Relaxed point defects in Mg2SnSe4 (Pnma)

Each is one defect in a periodic cell, named by the atoms that it adds and removes. Nearby atoms may have rearranged, and its site needn't be the most stable one. Unless it was free, the lattice is the bulk crystal's, which may come from another functional.

One Se vacancy (Mg16Se31Sn8, charge +2), relaxed in r2SCAN+rVV10:
55
Lattice="0 7.8787 -6.5167 0 7.8787 6.5167 13.6124 0 0" pbc="T T T"
Se 2.291 7.856 -5.021
Se 12.546 9.787 -4.852
Se 9.13 7.9 -4.837
Se 5.751 9.873 -4.834
Se 5.675 5.939 -4.564
Sn 1.206 9.723 -3.696
Mg 3.309 5.94 -3.432
Mg 10.392 9.92 -3.31
Mg 6.853 7.906 -3.231
Sn 12.219 5.882 -2.778
Se 1.038 5.424 -1.987
Se 8.054 9.889 -1.978
Se 4.463 3.915 -1.738
Se 4.458 7.828 -1.722
Se 4.641 11.771 -1.672
Se 7.856 5.906 -1.643
Se 11.158 7.865 -1.615
Se 11.354 11.815 -1.607
Se 1.073 13.764 -1.6
Se 11.286 3.913 -1.477
Se 1.356 1.748 -1.261
Se 1.265 9.579 -1.141
Sn 5.569 5.862 -0.542
Sn 5.7 13.814 -0.536
Mg 3.829 9.874 -0.135
Mg 0.057 11.783 -0.106
Mg 3.707 1.972 0.029
Mg 9.937 5.891 0.036
Mg 9.953 13.787 -0.04
Mg 13.512 15.711 0.035
Mg 0.034 3.766 0.096
Mg 13.027 8.22 0.121
Sn 8.009 1.969 0.516
Sn 8.022 9.851 0.519
Se 12.504 5.942 1.214
Se 12.319 13.735 1.249
Se 2.49 11.756 1.369
Se 2.3 3.858 1.685
Se 9.11 3.955 1.688
Se 9.164 7.908 1.696
Se 5.735 9.824 1.665
Se 9.097 11.831 1.692
Se 12.605 10.099 1.833
Se 5.448 5.963 1.955
Mg 6.841 3.996 3.188
Mg 6.802 7.874 3.241
Sn 0.997 10.946 3.193
Mg 10.37 9.884 3.301
Mg 6.818 11.82 3.252
Mg 3.241 5.597 3.47
Sn 12.424 5.931 3.744
Se 8.006 9.849 4.538
Se 7.924 5.927 4.776
Se 4.478 7.807 4.794
Se 11.304 7.871 4.933

One Se vacancy (Mg16Se31Sn8, charge -2), relaxed in r2SCAN+rVV10:
55
Lattice="0 7.8787 -6.5167 0 7.8787 6.5167 13.6124 0 0" pbc="T T T"
Mg 0.129 7.949 -6.433
Se 9.034 7.865 -4.839
Se 2.229 8.115 -4.778
Se 5.51 5.949 -4.555
Sn 0.949 10.234 -3.568
Mg 10.512 9.872 -3.387
Mg 6.798 3.984 -3.269
Mg 3.047 6.039 -3.267
Mg 6.742 7.918 -3.247
Sn 12.445 5.863 -2.804
Se 8.079 9.881 -2.013
Se 4.527 3.947 -1.74
Se 7.866 5.928 -1.683
Se 11.212 7.823 -1.678
Se 4.589 11.828 -1.719
Se 11.274 3.957 -1.593
Se 4.514 7.896 -1.644
Se 11.397 11.704 -1.557
Se 1.127 13.714 -1.582
Se 1.009 5.906 -1.537
Se 1.207 1.96 -1.359
Se 1.443 9.508 -0.79
Sn 5.577 5.894 -0.543
Sn 5.608 13.867 -0.534
Mg 13.611 3.844 -0.069
Mg 9.983 5.883 -0.059
Mg 13.262 7.934 -0.023
Mg 10.023 13.762 -0.02
Mg 3.411 2.04 0.071
Mg 3.682 10.212 0.094
Mg 0.168 11.609 0.151
Sn 7.977 1.97 0.508
Sn 8.03 9.86 0.492
Se 12.428 13.736 1.214
Se 12.347 1.937 1.329
Se 2.332 4.182 1.324
Se 12.372 5.84 1.288
Se 5.701 2.017 1.636
Se 9.059 3.969 1.667
Se 9.099 7.878 1.668
Se 12.606 9.768 1.745
Se 5.755 9.879 1.668
Se 2.326 11.803 1.746
Se 9.107 11.827 1.684
Se 5.524 5.993 1.974
Sn 1.544 9.326 2.577
Mg 6.818 3.991 3.201
Mg 3.167 5.643 3.274
Mg 6.811 7.909 3.266
Mg 10.536 9.783 3.283
Sn 12.45 5.83 3.803
Se 8.082 9.873 4.518
Se 7.891 5.936 4.84
Se 4.465 7.89 4.781
Se 11.314 7.775 4.959

One Sn vacancy (Mg16Se32Sn7, charge -4), relaxed in r2SCAN+rVV10:
55
Lattice="0 7.8787 -6.5167 0 7.8787 6.5167 13.6124 0 0" pbc="T T T"
Mg 0.069 7.945 -6.226
Se 2.388 7.75 -5.106
Se 9.06 7.844 -4.805
Se 5.747 9.854 -4.809
Se 5.59 5.885 -4.52
Mg 3.076 6.072 -3.351
Mg 10.629 9.846 -3.359
Mg 6.778 7.87 -3.222
Mg 6.779 11.827 -3.221
Sn 12.467 5.925 -2.76
Se 8.11 9.847 -1.99
Se 4.55 3.863 -1.732
Se 4.492 7.846 -1.669
Se 4.487 11.844 -1.669
Se 11.32 3.982 -1.569
Se 1.078 5.838 -1.57
Se 7.841 5.901 -1.628
Se 11.277 7.85 -1.579
Se 11.285 11.841 -1.581
Se 7.841 13.787 -1.627
Se 1.079 13.853 -1.571
Se 1.225 9.842 -1.493
Se 1.184 1.963 -1.278
Sn 5.519 5.83 -0.508
Sn 5.52 13.859 -0.509
Mg 0.134 8.005 -0.132
Mg 3.342 9.839 -0.076
Mg 0.139 11.687 -0.136
Mg 10.008 5.892 -0.042
Mg 10.009 13.799 -0.043
Mg 3.405 1.968 0.278
Mg 0.058 3.87 0.277
Sn 7.99 9.849 0.515
Sn 8.02 1.972 0.562
Se 12.378 6.002 1.255
Se 12.379 13.699 1.253
Se 2.381 4.078 1.391
Se 12.475 1.969 1.505
Se 2.302 7.867 1.612
Se 12.533 9.848 1.604
Se 5.714 9.853 1.624
Se 2.298 11.821 1.613
Se 9.065 3.979 1.711
Se 9.104 7.898 1.7
Se 9.111 11.8 1.697
Se 5.589 5.936 1.998
Sn 1.2 9.843 2.761
Mg 3.073 5.731 3.164
Mg 6.797 7.906 3.269
Mg 10.528 9.847 3.31
Mg 6.797 11.792 3.266
Sn 12.465 5.894 3.758
Se 8.098 9.849 4.561
Se 4.555 7.95 4.789
Se 11.311 7.831 4.947

One interstitial Se atom (Mg16Se33Sn8, charge -2), loosely relaxed in r2SCAN+rVV10:
57
Lattice="0 7.8787 -6.5167 0 7.8787 6.5167 13.6124 0 0" pbc="T T T"
Mg 0.009 7.872 -6.487
Se 2.289 7.781 -4.975
Se 9.109 7.907 -4.865
Se 12.528 9.767 -4.862
Se 5.599 5.913 -4.551
Sn 1.219 9.713 -3.656
Mg 6.878 7.886 -3.304
Mg 10.483 9.825 -3.263
Mg 6.827 11.811 -3.252
Mg 3.173 5.899 -3.233
Sn 12.266 5.905 -2.821
Se 8.099 9.874 -2.008
Se 4.643 3.784 -1.885
Se 4.659 8.034 -1.886
Se 0.917 5.906 -1.709
Se 7.811 5.904 -1.658
Se 4.523 11.813 -1.693
Se 11.333 11.802 -1.596
Se 1.105 13.787 -1.594
Se 11.197 3.948 -1.53
Se 11.187 7.859 -1.53
Se 1.19 2.063 -1.124
Se 1.198 9.742 -1.123
Sn 5.428 5.91 -0.561
Sn 5.608 13.786 -0.519
Mg 9.949 13.786 -0.054
Mg 3.605 1.988 0.004
Mg 9.895 5.904 -0.044
Mg 3.621 9.823 -0.005
Mg 0.011 11.818 0.034
Mg 13.516 3.928 0.072
Se 2.95 5.902 0.09
Mg 13.506 7.888 0.071
Sn 8.013 2.01 0.488
Sn 8.014 9.814 0.49
Se 12.251 13.786 1.171
Se 12.323 5.908 1.292
Se 2.289 11.918 1.528
Se 5.751 1.995 1.625
Se 5.751 9.834 1.627
Se 2.282 3.851 1.716
Se 9.139 3.93 1.699
Se 2.31 7.931 1.679
Se 9.134 7.89 1.698
Se 12.546 9.918 1.659
Se 9.116 11.793 1.652
Se 5.762 5.91 2.007
Sn 1.256 9.96 2.852
Mg 3.28 5.898 3.208
Mg 10.489 9.868 3.249
Mg 6.872 11.814 3.214
Mg 6.824 7.889 3.268
Sn 12.449 5.909 3.797
Se 8.098 9.827 4.508
Se 4.519 7.875 4.824
Se 7.894 5.909 4.864
Se 11.318 7.886 4.92

One interstitial Mg atom (Mg17Se32Sn8, charge +2), loosely relaxed in r2SCAN+rVV10:
57
Lattice="0 7.8787 -6.5167 0 7.8787 6.5167 13.6124 0 0" pbc="T T T"
Se 2.3 7.907 -4.978
Se 9.14 7.901 -4.866
Se 5.744 9.839 -4.824
Se 5.554 5.905 -4.51
Sn 1.127 9.787 -3.757
Mg 3.14 5.905 -3.371
Mg 6.879 7.869 -3.362
Mg 10.396 9.877 -3.272
Mg 6.795 11.822 -3.249
Sn 12.243 5.907 -2.758
Se 8.006 9.819 -1.982
Se 8.073 5.903 -1.81
Se 1.018 5.906 -1.697
Se 4.508 11.836 -1.684
Se 11.294 3.906 -1.557
Se 11.287 7.904 -1.557
Se 11.3 11.813 -1.582
Se 4.431 4.065 -1.533
Se 4.437 7.745 -1.534
Se 1.017 13.785 -1.528
Se 1.29 1.973 -1.267
Se 1.292 9.832 -1.266
Sn 5.958 5.903 -0.544
Sn 5.644 13.781 -0.506
Mg 3.694 1.915 0.042
Mg 13.554 3.889 -0.018
Mg 2.986 5.909 -0.021
Mg 13.549 7.927 -0.021
Mg 3.695 9.898 0.045
Mg 13.569 11.795 -0.019
Mg 9.974 13.786 -0.045
Mg 10.024 5.907 0.051
Sn 8.01 1.988 0.513
Sn 8.01 9.829 0.513
Se 12.423 5.911 1.262
Se 12.361 13.789 1.281
Se 2.291 11.787 1.539
Se 12.506 1.967 1.584
Se 2.313 3.929 1.648
Se 2.328 7.89 1.648
Se 12.504 9.848 1.584
Se 9.15 11.792 1.649
Se 9.085 3.963 1.696
Se 9.079 7.852 1.697
Se 5.745 9.862 1.695
Se 5.532 5.907 1.921
Sn 1.125 9.901 2.759
Mg 10.397 9.814 3.246
Mg 6.89 11.826 3.153
Mg 6.796 7.869 3.269
Mg 3.118 5.905 3.463
Sn 12.394 5.907 3.77
Se 8.007 9.871 4.534
Se 7.885 5.901 4.828
Se 4.513 7.85 4.833
Se 11.293 7.876 4.936
Mg 13.569 7.898 6.498

One interstitial Sn atom (Mg16Se32Sn9, charge +4), loosely relaxed in r2SCAN+rVV10:
57
Lattice="0 7.8787 -6.5167 0 7.8787 6.5167 13.6124 0 0" pbc="T T T"
Sn 11.662 8.177 -5.928
Se 9.289 7.822 -4.945
Se 5.822 9.755 -4.848
Se 2.67 7.998 -4.721
Se 5.549 5.908 -4.528
Sn 1.285 9.858 -3.759
Mg 6.698 11.763 -3.254
Mg 6.739 3.925 -3.23
Mg 3.178 5.787 -3.171
Mg 6.517 7.902 -3.044
Mg 10.319 10.033 -2.996
Sn 12.439 6.013 -2.666
Se 7.942 9.834 -1.952
Se 1.107 13.356 -1.817
Se 4.481 3.896 -1.701
Se 7.812 5.92 -1.698
Se 4.368 11.769 -1.692
Se 11.283 4.039 -1.582
Se 4.367 7.808 -1.577
Se 11.262 7.946 -1.552
Se 1.083 5.941 -1.534
Se 11.272 11.937 -1.423
Se 1.22 9.735 -1.279
Se 1.023 1.85 -1.2
Sn 5.566 5.868 -0.503
Sn 5.457 13.716 -0.502
Mg 9.568 13.502 -0.17
Mg 0.043 4.052 -0.071
Mg 9.869 5.96 -0.03
Mg 13.575 11.64 -0.037
Mg 3.723 2.123 0.056
Mg 13.563 7.87 0.072
Mg 3.593 9.842 0.074
Sn 8.038 2.039 0.492
Sn 7.928 9.815 0.552
Se 12.274 5.916 1.291
Se 12.945 14.008 1.313
Se 2.283 3.92 1.472
Se 2.236 7.903 1.6
Se 12.489 9.877 1.61
Se 2.221 11.815 1.611
Se 9.137 3.93 1.732
Se 9.114 7.907 1.719
Se 5.68 9.84 1.722
Se 9.002 11.847 1.695
Se 12.444 2.372 1.795
Se 5.573 5.868 1.979
Sn 1.138 9.845 2.796
Mg 3.206 5.857 3.088
Mg 6.789 7.884 3.172
Mg 10.388 10.129 3.156
Sn 12.418 5.92 3.766
Se 8.045 9.83 4.529
Se 10.976 7.873 4.687
Se 7.661 5.922 4.756
Se 4.298 7.832 4.883
Mg 1.89 7.449 5.987

One interstitial Sn atom (Mg16Se32Sn9, charge +2), relaxed in r2SCAN+rVV10:
57
Lattice="0 7.8787 -6.5167 0 7.8787 6.5167 13.6124 0 0" pbc="T T T"
Se 2.347 7.815 -4.953
Se 9.06 7.913 -4.891
Se 5.499 9.816 -4.656
Se 12.657 9.837 -4.733
Se 5.603 5.897 -4.508
Sn 1.44 9.812 -3.709
Mg 3.227 5.848 -3.231
Mg 6.718 7.847 -3.122
Mg 10.46 9.823 -3.088
Mg 6.724 11.778 -3.124
Sn 12.513 6.018 -2.803
Se 8.041 9.813 -1.973
Se 11.366 3.978 -1.751
Se 4.532 3.882 -1.675
Se 7.874 5.872 -1.667
Se 1.129 5.919 -1.601
Se 4.483 7.817 -1.615
Se 4.481 11.809 -1.614
Se 1.136 13.707 -1.601
Se 11.328 7.846 -1.515
Se 11.337 11.786 -1.511
Se 1.21 1.938 -1.255
Se 1.3 9.813 -1.237
Sn 5.61 5.847 -0.485
Sn 5.615 13.776 -0.485
Mg 3.603 1.929 -0.035
Sn 10.65 1.923 0.004
Mg 0.123 3.975 -0.013
Mg 9.934 5.931 -0.04
Mg 0.058 7.822 0.027
Mg 0.064 11.814 0.034
Mg 9.938 13.696 -0.039
Mg 0.125 15.656 -0.03
Mg 3.662 9.813 0.084
Sn 7.969 9.815 0.533
Sn 7.601 1.936 0.578
Se 12.34 5.823 1.224
Se 12.342 13.826 1.223
Se 12.611 9.819 1.517
Se 9.063 3.833 1.629
Se 2.348 3.934 1.567
Se 2.323 7.84 1.604
Se 2.323 11.79 1.601
Se 9.111 7.867 1.703
Se 5.736 9.815 1.727
Se 9.108 11.766 1.7
Se 5.607 5.852 2.009
Sn 1.223 9.816 2.752
Mg 10.506 9.822 3.038
Mg 3.231 5.902 3.284
Mg 6.824 7.84 3.269
Mg 6.816 11.786 3.271
Sn 12.522 5.731 3.712
Se 8.045 9.814 4.613
Se 7.879 5.869 4.85
Se 11.372 7.774 4.762
Se 4.542 7.863 4.84

Se in place of one Sn atom (Mg16Se33Sn7, charge +2), loosely relaxed in r2SCAN+rVV10:
56
Lattice="0 7.8787 -6.5167 0 7.8787 6.5167 13.6124 0 0" pbc="T T T"
Se 2.303 8.012 -4.87
Se 5.762 9.855 -4.85
Se 12.611 9.859 -4.864
Se 9.157 7.907 -4.814
Se 5.498 5.946 -4.544
Se 1.188 9.851 -3.8
Mg 6.808 3.959 -3.259
Mg 6.828 7.88 -3.26
Mg 6.823 11.814 -3.255
Mg 3.158 5.84 -3.177
Mg 10.388 9.846 -3.185
Sn 12.379 5.891 -2.734
Se 8.023 9.848 -1.95
Se 4.473 3.963 -1.672
Se 7.877 5.901 -1.674
Se 4.501 7.876 -1.725
Se 4.494 11.817 -1.722
Se 11.295 3.916 -1.553
Se 1.056 5.916 -1.591
Se 11.295 7.864 -1.555
Se 11.306 11.829 -1.552
Se 1.06 13.779 -1.593
Se 1.277 9.832 -1.371
Se 1.285 1.966 -1.299
Sn 5.614 5.937 -0.528
Sn 5.615 13.756 -0.525
Mg 13.601 3.943 -0.084
Mg 3.746 1.968 -0.049
Mg 9.957 5.911 0.009
Mg 13.536 7.852 -0.006
Mg 3.773 9.851 -0.009
Mg 13.55 11.843 -0.004
Mg 9.958 13.787 0.009
Sn 8.031 1.972 0.512
Sn 8.02 9.854 0.548
Se 12.374 5.87 1.288
Se 12.376 13.835 1.287
Se 2.301 7.919 1.453
Se 2.294 11.794 1.472
Se 2.297 3.815 1.649
Se 12.534 9.85 1.551
Se 9.172 3.912 1.7
Se 9.104 7.869 1.706
Se 5.747 9.854 1.706
Se 9.107 11.836 1.707
Se 5.501 5.878 1.972
Sn 1.192 9.85 2.7
Mg 10.417 9.848 3.239
Mg 3.164 5.965 3.342
Mg 6.812 7.861 3.257
Sn 12.381 5.926 3.784
Se 8.035 9.848 4.536
Se 7.876 5.905 4.843
Se 4.479 7.851 4.841
Se 11.289 7.898 4.964
Mg 13.597 7.879 6.432

Sn in place of one Se atom (Mg16Se31Sn9, charge -2), relaxed in r2SCAN+rVV10:
56
Lattice="0 7.8787 -6.5167 0 7.8787 6.5167 13.6124 0 0" pbc="T T T"
Se 2.336 7.906 -5.112
Se 9.091 7.873 -4.756
Se 5.609 5.909 -4.543
Sn 1.22 9.805 -3.837
Sn 5.183 10.573 -3.812
Mg 10.297 9.795 -3.396
Mg 3.221 5.898 -3.32
Mg 7.065 7.701 -3.09
Sn 12.394 5.908 -2.764
Se 7.516 10.253 -2.427
Se 4.496 8.186 -2.224
Se 4.479 3.882 -1.802
Se 11.322 3.954 -1.616
Se 1.077 5.93 -1.639
Se 11.244 7.887 -1.598
Se 11.203 11.794 -1.628
Se 4.138 11.87 -1.481
Se 1.14 1.937 -1.369
Se 7.64 5.899 -1.401
Se 1.261 9.819 -1.325
Se 7.989 14.052 -1.343
Sn 5.634 13.69 -0.524
Sn 5.14 6.098 -0.333
Mg 3.485 2.059 -0.208
Mg 13.556 3.922 -0.061
Mg 3.829 9.599 -0.062
Mg 13.595 11.765 -0.07
Mg 9.887 5.982 -0.021
Mg 13.595 7.865 -0.048
Sn 8.397 9.582 0.301
Mg 9.98 13.666 0.302
Sn 7.572 1.929 0.611
Se 12.38 5.892 1.235
Se 12.444 13.765 1.248
Se 9.455 3.693 1.29
Se 2.238 3.977 1.521
Se 2.389 7.841 1.507
Se 5.945 9.691 1.474
Se 12.547 9.796 1.544
Se 2.29 11.812 1.5
Se 12.57 1.93 1.561
Se 9.13 11.711 1.822
Se 9.196 7.53 2.021
Se 5.786 5.531 2.312
Sn 1.236 9.843 2.645
Mg 8.106 4.754 3.094
Mg 3.247 5.979 3.304
Mg 6.824 7.945 3.259
Mg 10.364 9.758 3.274
Mg 6.819 11.729 3.278
Sn 12.293 5.93 3.743
Se 8.064 9.84 4.582
Se 0.99 5.866 4.832
Se 4.546 7.863 4.861
Se 11.295 7.865 5.028
Mg 13.608 7.848 6.453
